Relaxed structures: amorphous Fe61B31Zr8

A learned potential made each cell by melting and quenching, and DFT then relaxed it at 0 K.

A cell of the glass, with its volume free (B30Fe60Zr8), relaxed in r2SCAN:
98
Lattice="10.1327 0 0 0 10.1327 0 0 0 10.1327" pbc="T T T"
Fe 6.237 1.404 0.005
Zr 1.84 8.14 0.081
Fe 4.432 3.296 0.262
B 8.858 4.353 0.401
Fe 5.594 5.512 0.518
Fe 10.099 2.427 0.937
Fe 7.01 3.537 1.01
Fe 2.021 3.816 1.023
Fe 7.931 6.052 1.007
B 1.91 5.876 1.072
Fe 10.084 10.027 1.135
B 3.471 9.611 1.436
Fe 10.114 6.188 1.519
Fe 8.038 8.433 1.634
Fe 5.785 9.567 1.59
Fe 2.281 1.388 1.681
Fe 7.941 1.241 1.779
Fe 5.239 1.988 2.036
Fe 3.735 5.697 2.031
B 0.158 8.123 2.027
B 5.296 4.213 2.155
Fe 5.989 7.203 2.194
B 6.821 5.161 2.414
B 1.778 7.073 2.37
Fe 3.759 8.049 2.667
Zr 9.101 3.958 2.811
B 1.347 2.895 2.855
Fe 1.695 9.321 2.863
Fe 1.45 5.039 3.111
Fe 4.01 0.392 3.214
Fe 10.095 1.388 3.326
Fe 9.27 9.338 3.402
Fe 6.628 3.292 3.495
Fe 8.356 6.553 3.459
Fe 6.313 0.6 3.697
B 8.036 1.634 3.751
Zr 3.719 3.436 3.922
Fe 0.469 7.324 4.013
Fe 5.726 5.665 4.086
Fe 7.085 8.549 4.059
Fe 2.964 6.353 4.238
Fe 2.065 1.375 4.37
B 0.116 5.419 4.726
Fe 0.664 3.438 4.796
B 2.271 8.246 4.779
B 2.959 9.774 4.789
B 8.908 2.482 4.913
Fe 7.942 4.621 5.194
B 7.194 6.794 5.16
B 9.101 8.389 5.229
Zr 4.779 8.112 5.267
Fe 0.758 9.63 5.27
B 5.842 4.071 5.355
B 2.016 4.879 5.413
Fe 8.533 0.323 5.468
Fe 6.733 2.092 5.505
B 0.267 1.559 5.556
Fe 4.499 0.913 5.708
B 6.387 10.004 5.723
Fe 4.112 5.231 6.021
Fe 9.152 6.516 6.037
B 4.885 3.012 6.297
Fe 1.642 6.989 6.294
B 0.439 4.875 6.427
Fe 7.408 8.357 6.607
Zr 2.357 2.744 6.806
Fe 9.389 3.033 6.899
Fe 6.439 6.116 6.909
Fe 6.848 3.646 7.246
B 8.475 5.033 7.269
Fe 9.784 8.455 7.34
Zr 2.619 9.608 7.264
Fe 0.052 0.782 7.47
Fe 2.354 5.215 7.555
Fe 3.831 7.111 7.703
Fe 5.317 9.21 7.678
Zr 7.367 0.93 7.766
B 8.333 6.786 7.943
Fe 4.718 1.876 8.08
Fe 4.764 4.401 8.202
B 5.322 6.286 8.817
Fe 0.836 2.823 8.938
Zr 0.207 5.46 8.933
B 2.724 3.887 9.085
Fe 7.393 5.13 9.054
B 10.045 9.564 9.144
Fe 8.444 2.876 9.212
B 6.262 3.204 9.156
Fe 6.822 7.668 9.283
Fe 1.557 0.696 9.522
B 9.583 1.108 9.475
B 2.837 2.243 9.573
B 5.894 9.566 9.601
Fe 3.313 5.744 9.714
Fe 9.209 7.773 9.725
Fe 3.984 0.476 9.896
Fe 7.956 9.818 9.91
Fe 4.566 7.944 10.108

A cell of the glass, with its volume free (B32Fe62Zr8), relaxed in r2SCAN:
102
Lattice="10.2392 0 0 0 10.2392 0 0 0 10.2392" pbc="T T T"
B 1.286 9.403 0.195
Fe 0.36 1.127 0.256
B 0.629 3.177 0.427
B 6.312 3.671 0.422
Fe 9.6 5.351 0.375
B 6.093 6.738 0.44
Fe 10.025 7.763 0.424
B 1.339 6.194 0.676
Fe 8.391 0.002 0.812
Fe 5.841 1.718 0.784
Zr 3.145 2.882 0.796
Zr 5.902 9.221 0.778
B 3.992 0.518 0.885
Zr 8.512 2.926 1.449
Fe 7.113 5.274 1.381
Fe 2.243 7.853 1.422
Fe 0.939 4.447 1.92
Fe 2.189 0.282 1.958
Fe 3.008 5.502 2.089
Zr 8.133 7.499 2.134
Fe 0.108 9.364 2.081
Fe 4.948 6.92 2.161
B 9.298 0.919 2.529
B 9.246 5.211 2.467
Fe 0.749 2.129 2.579
Fe 4.037 9.201 2.597
Fe 4.613 1.317 2.727
Fe 0.644 6.69 2.733
Fe 7.104 0.803 2.845
Zr 5.46 3.906 2.846
B 8.621 9.642 3.208
B 3.089 7.196 3.26
Fe 2.699 3.221 3.478
Fe 1.764 8.749 3.684
Fe 7.865 4.612 3.816
B 1.945 5.121 3.755
B 9.308 6.245 3.909
Fe 6.301 6.494 3.906
Fe 6.785 8.961 4.111
Fe 0.285 0.375 4.245
Fe 0.066 4.303 4.233
B 4.936 0.059 4.332
Fe 2.753 0.772 4.274
Fe 8.854 2.183 4.397
Fe 9.62 8.291 4.621
B 1.04 2.359 4.651
Fe 3.866 5.632 4.694
Fe 3.956 8.366 4.772
B 8.443 0.042 4.914
Fe 4.521 2.549 5.011
B 6.995 3.04 5.015
Fe 1.499 6.661 5.079
Fe 6.607 1.073 5.174
Fe 8.294 6.269 5.636
Fe 2.185 4.035 5.665
B 8.516 3.971 5.678
Fe 6.265 4.812 5.777
B 5.693 9.509 5.756
Fe 1.915 9.19 6.044
Fe 5.693 7.399 6.058
B 4.268 4.133 6.209
B 3.421 7.047 6.165
Fe 4.074 0.361 6.281
Fe 10.058 0.041 6.482
Fe 2.095 1.673 6.541
Fe 10.182 2.776 6.47
Fe 10.209 5.139 6.806
Zr 7.833 8.756 6.929
Fe 0.199 7.665 6.964
B 6.187 0.562 7.071
Fe 8.209 1.494 7.121
Fe 5.757 2.766 7.137
Fe 4.634 5.781 7.294
Fe 2.197 5.919 7.401
B 6.904 6.304 7.414
B 5.461 9.291 7.498
B 1.423 3.856 7.596
B 8.757 6.479 7.62
Fe 8.035 4.468 7.679
Fe 3.613 8.297 7.763
B 10.221 1.318 8.174
Fe 3.545 3.746 8.155
Fe 1.713 10.058 8.318
Fe 5.797 7.704 8.749
Zr 4.376 0.976 8.769
B 9.333 7.632 8.751
Fe 7.093 0.135 8.932
Fe 1.726 2.257 8.869
Fe 9.646 9.664 8.898
Fe 9.649 3.213 8.955
Fe 6.04 4.977 8.979
Fe 7.13 2.523 9.132
Fe 1.455 7.618 9.073
B 8.79 1.321 9.354
Fe 7.771 6.536 9.445
B 5.131 3.189 9.472
Fe 1.473 4.733 9.47
B 8.069 8.547 9.733
B 7.877 4.367 9.815
Zr 3.777 6.154 9.907
Fe 3.392 9.017 10.06
B 2.421 0.643 10.166

A cell of the glass, with its volume free (B30Fe60Zr8), relaxed in r2SCAN:
98
Lattice="10.1084 0 0 0 10.1084 0 0 0 10.1084" pbc="T T T"
Fe 9.334 7.329 0.141
B 2.888 5.255 0.183
Fe 7.41 9.295 0.172
Zr 2.958 1.917 0.499
Zr 6.955 6.035 0.49
B 2.401 6.907 0.568
Fe 8.372 1.34 0.777
Fe 0.169 3.109 0.825
Fe 0.909 5.573 0.795
B 8.15 3.639 0.933
Fe 4.72 4.331 1.142
B 0.632 1.081 1.157
Fe 5.772 1.36 1.33
B 9.157 4.989 1.33
B 2.125 4.037 1.385
Fe 9.631 9.376 1.367
B 4 0.086 1.838
B 6.542 3.475 1.787
B 7.943 8.131 1.857
Fe 3.431 8.189 1.9
Fe 5.757 8.64 1.92
B 4.981 6.63 2.047
Fe 1.156 7.596 2.078
Fe 3.023 5.759 2.318
Fe 1.85 10.056 2.44
Fe 9.209 6.655 2.534
Fe 1.528 2.395 2.848
Fe 0.497 4.652 2.924
Fe 7.5 10.047 2.864
B 3.366 1.345 2.956
Fe 7.963 4.653 3.029
Fe 9.786 1.061 3.062
Fe 7.882 2.321 3.076
Fe 3.458 3.555 3.107
Fe 5.497 4.963 3.279
Fe 6.85 6.994 3.253
B 2.222 8.469 3.685
Zr 5.529 2.104 4.008
Fe 4.145 7.332 3.966
Fe 4.079 9.712 3.96
Zr 9.691 8.589 4.172
B 3.601 5.338 4.333
Fe 1.675 6.505 4.253
Fe 1.642 0.281 4.788
B 0.907 2.181 4.768
B 9.966 5.556 4.832
Fe 9.525 3.477 4.864
Fe 1.852 4.173 4.988
Fe 6.245 8.479 5.021
B 7.795 2.322 5.224
Fe 3.104 2.022 5.318
Fe 7.172 4.273 5.255
Fe 7.07 0.421 5.377
Fe 5.456 6.146 5.404
Fe 7.918 6.645 5.432
Fe 9.404 0.951 5.45
Fe 4.363 3.977 5.658
Fe 2.49 8.442 5.712
B 4.586 8.037 6.087
B 8.88 5.029 6.218
Fe 4.325 0.094 6.262
Fe 0.305 7.032 6.328
B 0.512 9.164 6.428
Fe 8.281 8.816 6.645
B 5.868 4.765 6.744
Zr 3.041 6.178 6.725
Fe 1.076 2.325 6.857
B 2.627 3.745 6.895
Zr 6.02 2.187 7.091
Fe 8.759 2.753 7.13
Fe 0.561 4.728 7.1
B 10.019 0.496 7.296
Fe 2.021 0.163 7.474
Fe 6.099 6.947 7.559
B 1.66 8.189 7.585
Fe 3.367 2.154 7.817
Fe 6.146 9.494 7.812
Fe 7.437 4.584 7.916
Fe 8.727 6.589 7.887
Fe 3.917 8.371 8.097
B 3.989 0.376 8.404
Fe 8.19 0.672 8.35
Fe 9.86 8.831 8.466
B 0.098 3.189 8.604
Zr 4.592 4.399 8.673
B 7.611 8.06 8.717
Fe 1.306 6.614 8.853
Fe 1.892 3.921 9.011
Fe 0.334 1.28 9.172
B 4.947 1.692 9.276
B 8.659 2.777 9.346
Fe 9.336 4.851 9.363
B 5.893 8.035 9.371
B 6.482 0.92 9.476
Fe 6.615 3.031 9.816
Zr 2.027 9.167 9.956
Fe 4.327 6.894 10.075
Fe 4.821 9.704 10.055

A cell of the glass, with its volume free (B32Fe62Zr8), relaxed in r2SCAN:
102
Lattice="10.2153 0 0 0 10.2153 0 0 0 10.2153" pbc="T T T"
Fe 7.721 4.751 0.228
Fe 3.698 3.709 0.293
Zr 9.885 6.69 0.252
B 9.066 0.386 0.466
Fe 0.563 1.564 0.488
Fe 5.523 5.769 0.469
B 1.84 8.168 0.492
Fe 6.893 0.606 0.589
Fe 8.201 8.702 0.591
B 4.82 10.17 0.571
Fe 1.872 5.157 0.704
Fe 3.294 1.334 0.813
Fe 8.439 2.385 0.908
Fe 5.962 3.059 1.196
Fe 3.468 6.841 1.151
Fe 10.073 3.946 1.407
Fe 5.42 8.42 1.388
Fe 0.211 9.339 1.696
Fe 3.097 9.35 1.791
Fe 7.211 7.012 1.869
B 1.701 0.676 2.041
Fe 1.988 2.97 2.103
B 6.488 4.976 2.103
B 4.091 2.618 2.204
Fe 5.274 0.776 2.407
B 0.561 5.668 2.353
B 5.244 6.428 2.421
Fe 1.461 7.436 2.382
B 7.179 1.66 2.487
Fe 4.344 4.65 2.499
B 9.123 7.892 2.479
Fe 8.78 5.722 2.686
Fe 7.752 9.711 2.799
Fe 7.8 3.581 2.966
Zr 9.874 1.487 3.147
Fe 2.249 5.131 3.342
Fe 3.119 1.153 3.526
B 5.91 7.474 3.528
Fe 5.474 2.814 3.79
B 3.387 3.342 3.808
Fe 0.073 4.264 3.777
Fe 1.572 9.386 3.83
Fe 6.479 5.54 4.118
Fe 5.647 9.34 4.058
Fe 7.863 7.592 4.2
Zr 3.518 7.203 4.269
B 4.972 0.954 4.607
Fe 1.576 2.898 4.596
B 8.907 3.137 4.635
B 8.546 5.021 4.632
Fe 7.306 1.282 4.664
Zr 0.214 6.89 4.79
Fe 9.49 9.578 4.917
Fe 4.565 4.645 5.179
B 7.382 9.386 5.191
Fe 1.35 0.832 5.529
Fe 3.69 9.687 5.541
Fe 7.25 3.675 5.566
Fe 3.628 2.14 5.694
Fe 2.245 4.786 5.837
Fe 9.25 1.761 6.088
B 8.341 8.102 6.131
Zr 5.875 7.701 6.338
Fe 5.794 0.336 6.43
Fe 7.995 6.009 6.411
Fe 1.535 8.694 6.396
B 1.843 2.674 6.582
Zr 9.962 4.211 6.601
Fe 5.436 2.987 6.729
B 6.035 5.056 6.756
B 2.19 6.696 6.804
B 0.047 0.108 6.877
B 7.303 1.852 6.871
B 9.762 8.634 6.92
B 3.433 7.958 7.121
Fe 8.078 10.046 7.134
Fe 4.035 5.738 7.359
Fe 2.702 0.434 7.479
Fe 0.165 6.732 7.663
B 4.464 9.33 7.653
Fe 7.581 3.772 7.944
Fe 0.75 1.997 8.133
Fe 3.186 2.996 8.132
Fe 1.824 4.848 8.427
Fe 6.706 6.139 8.449
Fe 8.301 7.862 8.361
B 8.712 5.582 8.452
Zr 5.098 1.36 8.816
Fe 8.592 1.655 8.799
Fe 5.403 4.204 8.883
Fe 2.277 7.157 8.926
Fe 4.711 7.395 9.017
Fe 6.249 9.156 8.971
Zr 0.425 9.477 9.089
B 8.148 9.934 9.24
B 2.267 1.268 9.318
Fe 9.915 3.936 9.297
B 3.656 5.578 9.529
Fe 3.377 9.31 9.558
B 7.018 2.824 9.677
B 1.71 3.083 9.907
B 6.743 7.394 10.092
